Relaxed structures from a DFT study of interstitial Cu in GeSi3 (P-4m2)

They can include metastable forms and reference structures, such as a clean host or a free molecule. Learned potentials proposed many of the starting structures, and made any amorphous part.

A periodic cell (CuGe12Si36, atomic moments summing to 0.3 μB), relaxed in r2SCAN:
49
Lattice="-3.8855 -7.7711 -5.4926 3.8855 -7.7711 5.4926 -7.7711 3.8855 5.4926" pbc="T T T"
Si -1.962 -9.71 -2.721
Si -5.836 -5.836 -2.738
Si -1.943 -5.844 -2.746
Si -1.86 -3.873 -1.48
Si -1.957 -11.655 -1.391
Si -5.843 -7.776 -1.403
Si -1.953 -7.768 -1.388
Si -5.82 -3.888 -1.41
Ge -3.778 -3.886 -0.071
Ge -0.026 -11.661 0.031
Ge -7.77 -7.77 0.022
Ge -3.903 -7.769 0.013
Ge -0.015 -7.766 0.029
Ge -7.828 -3.895 -0.024
Ge 0.003 -3.876 0.023
Ge -0.013 0.002 0.011
Si -0.011 -13.602 1.416
Si -3.898 -9.717 1.409
Si -0.014 -9.716 1.412
Si -7.793 -5.84 1.421
Si -3.903 -5.818 1.407
Si -0.014 -5.821 1.414
Cu -5.735 -3.883 1.359
Si -7.781 -1.946 1.398
Si -3.902 -1.946 1.405
Si -0.014 -1.936 1.413
Si -5.844 -9.714 2.747
Si -1.953 -9.713 2.755
Si -5.847 -5.854 2.8
Si -1.958 -5.818 2.758
Si 1.932 -5.822 2.758
Si -5.849 -1.911 2.796
Si -1.957 -1.942 2.754
Si -5.876 -11.657 4.049
Si -5.861 -7.816 4.118
Si -1.958 -7.767 4.087
Si 1.932 -7.768 4.089
Si -5.843 -3.882 4.114
Si -1.947 -3.88 4.084
Si -5.83 0.047 4.119
Ge -3.897 -7.771 5.496
Ge -0.015 -7.769 5.503
Ge -3.879 -3.876 5.493
Ge -0.015 -3.882 5.505
Si -3.886 -5.819 6.876
Si -0.009 -5.825 6.899
Si -3.903 -1.94 6.901
Si -5.82 -5.801 8.216
Si -1.957 -5.825 8.236

A periodic cell (CuGe12Si36, atomic moments summing to 0.2 μB), relaxed in r2SCAN:
49
Lattice="-3.8855 -7.7711 -5.4926 3.8855 -7.7711 5.4926 -7.7711 3.8855 5.4926" pbc="T T T"
Si -5.795 -5.839 -2.751
Si -1.929 -11.673 -1.456
Si -5.781 -7.786 -1.431
Si -1.92 -7.787 -1.447
Si -5.81 -3.894 -1.428
Si -1.925 -3.893 -1.441
Ge -3.845 -7.778 -0.019
Ge -7.72 -7.729 -0.018
Ge -7.725 -3.858 0.019
Ge -3.86 -3.897 -0.024
Ge 0.019 -0.088 0.1
Si -3.818 -9.749 1.337
Si -0.026 -5.898 1.315
Si 0.03 -13.632 1.394
Si 0.018 -9.757 1.362
Si -7.739 -5.804 1.397
Si -3.858 -5.84 1.373
Si 0.009 -2.063 1.406
Si -3.861 -1.957 1.374
Si -7.739 -1.923 1.401
Si -5.714 -9.676 2.719
Si -1.907 -9.728 2.727
Si -1.919 -5.855 2.722
Si -9.692 -5.835 2.723
Si -5.788 -5.821 2.733
Si -9.685 -1.954 2.735
Si -1.937 -1.96 2.741
Si -5.791 -1.938 2.736
Si 1.928 -7.809 4.05
Si -5.764 -11.685 4.089
Si -5.763 -7.752 4.071
Si -1.903 -7.791 4.059
Si -5.802 -3.887 4.051
Si -1.923 -3.911 4.056
Si -5.779 -0.011 4.064
Ge -7.743 -7.834 5.443
Ge -7.75 -3.954 5.444
Ge -7.743 -0.056 5.444
Ge -3.828 -7.751 5.498
Ge 0.021 -7.77 5.496
Ge -3.859 -3.886 5.462
Ge 0.024 -3.922 5.459
Si -3.835 -1.928 6.815
Si -3.854 -5.805 6.888
Si 0.034 -5.835 6.887
Si -5.814 -5.845 8.21
Si -1.907 -5.838 8.232
Si -5.877 -1.917 8.155
Cu -3.875 -2.605 9.118

A periodic cell (CuGe12Si36, charge +1), relaxed in r2SCAN:
49
Lattice="-3.8855 -7.7711 -5.4926 3.8855 -7.7711 5.4926 -7.7711 3.8855 5.4926" pbc="T T T"
Si -5.829 -5.826 -2.76
Si -1.987 -9.722 -2.72
Si -1.941 -11.672 -1.402
Si -5.828 -7.809 -1.435
Si -1.925 -7.765 -1.414
Si -1.928 -3.887 -1.426
Si -5.838 -3.845 -1.437
Ge -0.008 -15.536 0.005
Ge -3.879 -11.662 0.005
Ge -0.002 -11.664 0.002
Ge -3.86 -7.787 0.003
Cu -5.819 -5.835 0.01
Ge -7.799 -3.861 0.005
Ge -3.864 -3.878 -0.007
Ge -0.002 -3.889 0.003
Si 0.01 -13.6 1.4
Si -3.899 -9.725 1.402
Si 0.008 -9.722 1.386
Si -7.815 -5.823 1.437
Si -3.84 -5.832 1.443
Si 0.02 -5.832 1.391
Si -7.764 -1.926 1.403
Si -3.901 -1.943 1.397
Si -0.009 -1.941 1.382
Si -1.939 -9.683 2.717
Si 1.935 -9.707 2.746
Si -1.948 -1.974 2.724
Si -9.708 -1.944 2.743
Si -5.829 -9.712 2.755
Si -5.829 -5.827 2.771
Si -1.892 -5.828 2.776
Si -5.83 -1.943 2.752
Si -5.846 -11.659 4.079
Si -5.828 -7.78 4.095
Si -1.937 -7.776 4.098
Si 1.944 -7.773 4.087
Si -5.824 -3.875 4.092
Si -1.941 -3.885 4.101
Si -5.842 0.006 4.072
Ge -3.884 -7.76 5.496
Ge 0.008 -7.772 5.496
Ge -7.765 -3.89 5.497
Ge -3.886 -3.888 5.501
Ge -3.911 -0.012 5.496
Si -3.893 -5.828 6.896
Si -0.013 -5.833 6.894
Si -3.878 -1.95 6.899
Si -1.95 -5.824 8.237
Si -5.821 -1.949 8.241

A periodic cell (CuGe12Si36, charge +1), relaxed in HSE06:
49
Lattice="-3.8855 -7.7711 -5.4926 3.8855 -7.7711 5.4926 -7.7711 3.8855 5.4926" pbc="T T T"
Si -1.943 -9.714 -2.74
Si -5.874 -5.834 -2.708
Si -1.944 -5.826 -2.724
Si -1.957 -11.661 -1.412
Si -5.829 -7.785 -1.392
Si -1.942 -7.78 -1.399
Si -5.814 -3.873 -1.408
Si -1.941 -3.872 -1.402
Ge -0.027 -11.634 0.004
Ge -7.768 -7.774 0.009
Ge -3.884 -7.769 0.003
Ge -0.001 -7.761 0.003
Ge -7.746 -3.902 0.005
Ge -3.881 -3.887 0.004
Ge -0.003 -3.886 0.005
Ge -0.02 -0.014 0.004
Si -0.055 -13.594 1.439
Si -3.874 -9.714 1.388
Si 0.003 -9.698 1.402
Si -7.781 -5.839 1.406
Si -3.873 -5.83 1.392
Si -0.005 -5.826 1.399
Si 0.006 -1.951 1.407
Si -7.716 -1.944 1.443
Si -3.869 -1.944 1.391
Si -5.826 -9.712 2.723
Si -1.942 -9.713 2.739
Si -5.821 -5.79 2.721
Si 1.936 -5.824 2.743
Si -1.938 -1.944 2.749
Si 1.938 -9.708 2.751
Si -1.942 -5.826 2.751
Si -5.777 -1.945 2.78
Si -5.824 -11.699 4.047
Si -1.931 -7.776 4.075
Si 1.935 -7.761 4.077
Si -5.835 -7.731 4.051
Si -5.823 -3.887 4.106
Si -1.942 -3.886 4.087
Si -5.826 -0.004 4.107
Cu -5.82 -9.726 5.501
Ge -3.865 -7.758 5.493
Ge 0.001 -7.774 5.494
Ge -3.877 -3.886 5.497
Ge -0.005 -3.886 5.493
Si -3.899 -5.822 6.896
Si -0.003 -5.83 6.878
Si -3.898 -1.947 6.891
Si -1.944 -5.87 8.216

A periodic cell (CuGe12Si36, net moment 1 μB), relaxed in HSE06:
49
Lattice="-3.8855 -7.7711 -5.4926 3.8855 -7.7711 5.4926 -7.7711 3.8855 5.4926" pbc="T T T"
Si -5.805 -5.834 -2.757
Cu -3.918 -7.772 -2.736
Si -1.924 -11.654 -1.429
Si -5.879 -7.777 -1.367
Si -1.887 -7.766 -1.39
Si -5.797 -3.888 -1.42
Si -1.929 -3.892 -1.446
Ge -3.854 -11.66 -0.009
Ge -3.874 -7.77 0.028
Ge -7.746 -3.888 -0.024
Ge -3.852 -3.886 -0.015
Si 0.022 -13.565 1.334
Si 0.024 -1.98 1.336
Si -3.859 -9.724 1.394
Si 0.026 -9.715 1.385
Si -7.753 -5.813 1.391
Si -3.862 -5.813 1.396
Si 0.024 -5.829 1.39
Si -7.742 -1.946 1.369
Si -3.862 -1.948 1.38
Si -5.801 -9.713 2.725
Si -1.914 -9.714 2.734
Si -9.693 -5.825 2.732
Si -5.803 -5.821 2.728
Si -1.916 -5.831 2.738
Si -9.684 -1.938 2.715
Si -5.803 -1.95 2.728
Si -1.921 -1.949 2.734
Si -5.794 -11.658 4.047
Si -5.786 -7.767 4.046
Si -1.911 -7.776 4.071
Si 1.947 -7.781 4.06
Si -5.802 -3.885 4.075
Si -1.913 -3.889 4.073
Si -5.803 -0.006 4.054
Ge -7.733 -7.727 5.438
Ge -7.752 -0.045 5.438
Ge -3.858 -7.773 5.47
Ge 0.025 -7.778 5.485
Ge -7.717 -3.883 5.512
Ge -3.859 -3.889 5.482
Ge -3.924 -0.006 5.539
Si -3.858 -5.835 6.87
Si 0.029 -5.839 6.87
Si -3.873 -1.965 6.897
Si -5.799 -5.836 8.213
Si -1.912 -5.832 8.216
Si -5.812 -1.947 8.234
Ge -3.86 -3.886 10.924

A periodic cell (CuGe12Si36, charge -1), relaxed in HSE06:
49
Lattice="-3.8855 -7.7711 -5.4926 3.8855 -7.7711 5.4926 -7.7711 3.8855 5.4926" pbc="T T T"
Si -5.797 -5.841 -2.754
Cu -3.927 -7.772 -2.737
Si -1.916 -3.893 -1.457
Si -1.91 -11.65 -1.429
Si -5.878 -7.779 -1.373
Si -1.909 -7.762 -1.404
Si -5.802 -3.891 -1.42
Ge -3.849 -11.656 -0.012
Ge -3.882 -7.769 0.034
Ge -7.756 -3.888 -0.023
Ge -3.842 -3.892 -0.018
Ge -7.798 -7.78 0.06
Si 0.02 -13.577 1.341
Si 0.019 -1.968 1.344
Si -3.859 -9.716 1.4
Si 0.023 -9.711 1.374
Si -7.765 -5.813 1.398
Si -3.866 -5.816 1.404
Si 0.024 -5.83 1.383
Si -3.86 -1.957 1.385
Si -7.746 -1.942 1.372
Si -5.798 -9.71 2.722
Si -1.91 -9.714 2.736
Si -9.703 -5.823 2.736
Si -5.806 -5.816 2.724
Si -1.912 -5.831 2.739
Si -1.916 -1.951 2.736
Si -9.686 -1.93 2.713
Si -5.802 -1.947 2.728
Si -5.805 -11.659 4.033
Si -5.776 -7.762 4.03
Si -1.9 -7.776 4.069
Si 1.947 -7.783 4.056
Si -5.817 -3.884 4.08
Si -1.92 -3.89 4.069
Si -5.789 -0.007 4.057
Ge -7.713 -7.731 5.44
Ge -7.74 -0.042 5.437
Ge -3.851 -7.774 5.465
Ge 0.033 -7.782 5.494
Ge -7.74 -3.88 5.51
Ge -3.866 -3.888 5.488
Si -3.86 -5.838 6.872
Si 0.036 -5.837 6.871
Si -3.881 -1.969 6.911
Si -5.804 -5.841 8.208
Si -1.907 -5.838 8.212
Si -5.819 -1.947 8.241
Ge -3.859 -3.887 10.921

A periodic cell (CuGe12Si36, charge +1), relaxed in DD-RSH-CAM:
49
Lattice="-3.8855 -7.7711 -5.4926 3.8855 -7.7711 5.4926 -7.7711 3.8855 5.4926" pbc="T T T"
Si -1.944 -9.713 -2.74
Si -5.878 -5.834 -2.705
Si -1.944 -5.826 -2.722
Si -1.957 -11.66 -1.418
Si -5.829 -7.786 -1.396
Si -1.942 -7.781 -1.404
Si -5.814 -3.873 -1.412
Si -1.94 -3.872 -1.407
Ge -0.027 -11.634 0.004
Ge -7.768 -7.774 0.01
Ge -3.884 -7.769 0.003
Ge -0.001 -7.761 0.004
Ge -7.745 -3.902 0.005
Ge -3.88 -3.887 0.004
Ge -0.003 -3.886 0.006
Ge -0.022 -0.015 0.004
Si -0.059 -13.594 1.447
Si -3.874 -9.714 1.393
Si 0.002 -9.698 1.406
Si -7.781 -5.839 1.41
Si -3.872 -5.829 1.396
Si -0.005 -5.826 1.405
Si 0.005 -1.951 1.412
Si -3.868 -1.944 1.395
Si -7.712 -1.943 1.451
Si -5.826 -9.712 2.721
Si -1.942 -9.712 2.74
Si -5.821 -5.787 2.718
Si 1.936 -5.825 2.744
Si -1.938 -1.944 2.749
Si 1.937 -9.709 2.751
Si -1.942 -5.826 2.751
Si -5.773 -1.946 2.782
Si -5.824 -11.703 4.039
Si -5.834 -7.726 4.043
Si -1.931 -7.776 4.07
Si 1.934 -7.762 4.071
Si -5.823 -3.887 4.103
Si -1.941 -3.886 4.081
Si -5.826 -0.005 4.103
Cu -5.82 -9.725 5.5
Ge -3.863 -7.757 5.493
Ge 0.001 -7.775 5.494
Ge -3.876 -3.885 5.497
Ge -0.005 -3.885 5.493
Si -3.9 -5.822 6.899
Si -0.003 -5.83 6.881
Si -3.899 -1.947 6.896
Si -1.944 -5.873 8.213

A periodic cell (CuGe12Si36, net moment 1 μB), relaxed in DD-RSH-CAM:
49
Lattice="-3.8855 -7.7711 -5.4926 3.8855 -7.7711 5.4926 -7.7711 3.8855 5.4926" pbc="T T T"
Si -5.807 -5.832 -2.757
Cu -3.917 -7.772 -2.738
Si -1.929 -3.891 -1.451
Si -1.923 -11.655 -1.432
Si -5.885 -7.776 -1.369
Si -1.879 -7.767 -1.391
Si -5.798 -3.886 -1.425
Ge -3.856 -11.66 -0.009
Ge -3.873 -7.77 0.028
Ge -7.75 -3.888 -0.026
Ge -3.852 -3.887 -0.014
Si 0.02 -13.556 1.333
Si 0.022 -1.988 1.335
Si -3.859 -9.723 1.398
Si 0.025 -9.713 1.393
Si -7.753 -5.81 1.395
Si -3.863 -5.815 1.401
Si 0.023 -5.832 1.398
Si -7.742 -1.947 1.372
Si -3.864 -1.948 1.385
Si -5.8 -9.712 2.725
Si -1.915 -9.713 2.735
Si -9.692 -5.827 2.732
Si -5.804 -5.824 2.728
Si -1.918 -5.832 2.739
Si -1.923 -1.95 2.734
Si -9.683 -1.937 2.714
Si -5.804 -1.949 2.727
Si -5.799 -11.657 4.041
Si -5.78 -7.768 4.041
Si -5.8 -0.006 4.048
Si -1.91 -7.776 4.066
Si 1.945 -7.781 4.055
Si -5.802 -3.886 4.066
Si -1.915 -3.891 4.067
Ge -7.729 -7.719 5.436
Ge -7.749 -0.054 5.436
Ge -3.855 -7.772 5.473
Ge 0.026 -7.778 5.486
Ge -7.711 -3.884 5.515
Ge -3.86 -3.889 5.481
Ge -3.926 -0.007 5.545
Si -3.857 -5.834 6.875
Si 0.027 -5.838 6.874
Si -3.873 -1.969 6.903
Si -5.797 -5.836 8.213
Si -1.913 -5.832 8.216
Si -5.811 -1.947 8.235
Ge -3.863 -3.886 10.926

A periodic cell (CuGe12Si36, charge -1), relaxed in DD-RSH-CAM:
49
Lattice="-3.8855 -7.7711 -5.4926 3.8855 -7.7711 5.4926 -7.7711 3.8855 5.4926" pbc="T T T"
Si -5.8 -5.838 -2.753
Cu -3.926 -7.771 -2.74
Si -1.916 -3.892 -1.462
Si -1.908 -11.651 -1.431
Si -5.885 -7.778 -1.375
Si -1.9 -7.763 -1.405
Si -5.802 -3.888 -1.424
Ge -3.85 -11.656 -0.012
Ge -3.881 -7.769 0.033
Ge -7.761 -3.888 -0.028
Ge -3.841 -3.892 -0.016
Ge -7.799 -7.78 0.067
Si 0.018 -13.567 1.339
Si 0.018 -1.977 1.341
Si -3.859 -9.715 1.402
Si 0.022 -9.708 1.385
Si -7.764 -5.808 1.401
Si -3.867 -5.819 1.409
Si 0.023 -5.834 1.392
Si -3.863 -1.956 1.39
Si -7.745 -1.944 1.375
Si -5.798 -9.708 2.721
Si -1.912 -9.712 2.737
Si -9.701 -5.825 2.737
Si -5.807 -5.821 2.725
Si -1.914 -5.833 2.739
Si -1.919 -1.951 2.736
Si -9.685 -1.929 2.712
Si -5.803 -1.945 2.729
Si -5.813 -11.658 4.027
Si -5.767 -7.763 4.027
Si 1.943 -7.784 4.049
Si -1.899 -7.777 4.064
Si -5.819 -3.885 4.069
Si -1.923 -3.891 4.063
Si -5.783 -0.006 4.051
Ge -7.706 -7.721 5.44
Ge -7.735 -0.052 5.436
Ge -3.845 -7.774 5.47
Ge 0.032 -7.781 5.495
Ge -7.734 -3.881 5.513
Ge -3.87 -3.889 5.485
Si -3.859 -5.835 6.877
Si 0.034 -5.837 6.874
Si -3.881 -1.974 6.916
Si -5.801 -5.841 8.208
Si -1.907 -5.838 8.213
Si -5.818 -1.946 8.242
Ge -3.865 -3.886 10.923

A periodic cell (CuGe12Si36, charge +1), relaxed in HSE06:
49
Lattice="-3.8855 -7.7711 -5.4926 3.8855 -7.7711 5.4926 -7.7711 3.8855 5.4926" pbc="T T T"
Si -5.829 -5.827 -2.768
Si -1.99 -9.718 -2.718
Si -1.941 -11.669 -1.399
Si -5.826 -7.819 -1.444
Si -1.927 -7.761 -1.411
Si -1.931 -3.891 -1.424
Si -5.836 -3.84 -1.442
Ge -0.005 -15.535 0.003
Ge -3.88 -11.662 0.006
Ge -0.001 -11.66 0.003
Ge -3.861 -7.79 0.003
Ge 0.003 -7.775 0.008
Cu -5.817 -5.837 0
Ge -7.797 -3.862 0.005
Ge -3.865 -3.875 -0.004
Ge -0.004 -3.89 0.004
Si 0.01 -13.598 1.397
Si -3.901 -9.725 1.402
Si 0.007 -9.721 1.391
Si -7.82 -5.826 1.439
Si -3.834 -5.832 1.446
Si 0.019 -5.831 1.394
Si -7.76 -1.927 1.403
Si -3.905 -1.938 1.394
Si -0.008 -1.941 1.38
Si -1.942 -9.678 2.717
Si 1.937 -9.71 2.749
Si -1.951 -1.981 2.716
Si -9.708 -1.944 2.739
Si -5.829 -9.715 2.759
Si -5.83 -5.824 2.773
Si -1.891 -5.828 2.781
Si -5.829 -1.94 2.756
Si -5.842 -11.665 4.08
Si -5.83 -7.778 4.093
Si -1.94 -7.776 4.103
Si 1.946 -7.773 4.086
Si -5.828 -3.873 4.096
Si -1.942 -3.884 4.104
Si -5.842 0.008 4.077
Ge -3.888 -7.763 5.496
Ge 0.009 -7.769 5.493
Ge -3.889 -3.888 5.502
Ge -3.907 -0.018 5.495
Si -3.894 -5.829 6.895
Si -0.013 -5.833 6.892
Si -3.876 -1.952 6.901
Si -1.95 -5.827 8.235
Si -5.82 -1.946 8.242
